Relaxed crystal structures

Nb3Te (Pm-3n), relaxed in r2SCAN+rVV10:
{"group": "Pm-3n", "cell": {"a": 5.255}, "sites": [["Te", "2a", 0, 0, 0], ["Nb", "6c", 0.25, 0, 0.5]]}

NbTe (Pmmn), relaxed in r2SCAN+rVV10:
{"group": "Pmmn", "origin": 2, "cell": {"a": 4.296, "b": 5.442, "c": 3.962}, "sites": [["Nb", "2a", 0.25, 0.25, 0.1338], ["Te", "2b", 0.25, 0.75, 0.3507]]}

NbTe (Pmmn), no spin, relaxed in r2SCAN+rVV10:
{"group": "Pmmn", "origin": 2, "cell": {"a": 3.459, "b": 5.114, "c": 4.789}, "sites": [["Nb", "2a", 0.25, 0.25, 0.1111], ["Te", "2b", 0.25, 0.75, 0.3501]]}

NbTe (Fm-3m), relaxed in PBEsol:
{"group": "Fm-3m", "cell": {"a": 5.635}, "sites": [["Nb", "4a", 0, 0, 0], ["Te", "4b", 0.5, 0.5, 0.5]]}

NbTe (Fm-3m), relaxed in LDA:
{"group": "Fm-3m", "cell": {"a": 5.583}, "sites": [["Nb", "4a", 0, 0, 0], ["Te", "4b", 0.5, 0.5, 0.5]]}

NbTe2 (Fd-3m), relaxed in r2SCAN+rVV10:
{"group": "Fd-3m", "origin": 2, "cell": {"a": 10.919}, "sites": [["Nb", "16d", 0.5, 0.5, 0.5], ["Te", "32e", 0.2432, 0.2432, 0.2432]]}

Nb3Te4 (Pm-3m), relaxed in PBEsol:
{"group": "Pm-3m", "cell": {"a": 5.56}, "sites": [["Nb", "3c", 0, 0.5, 0.5], ["Te", "1b", 0.5, 0.5, 0.5], ["Te", "3d", 0.5, 0, 0]]}

NbTe2 (R-3m), relaxed in r2SCAN+rVV10:
{"group": "R-3m", "cell": {"a": 3.678, "c": 21.24}, "sites": [["Nb", "3a", 0, 0, 0], ["Te", "6c", 0, 0, 0.2474]]}
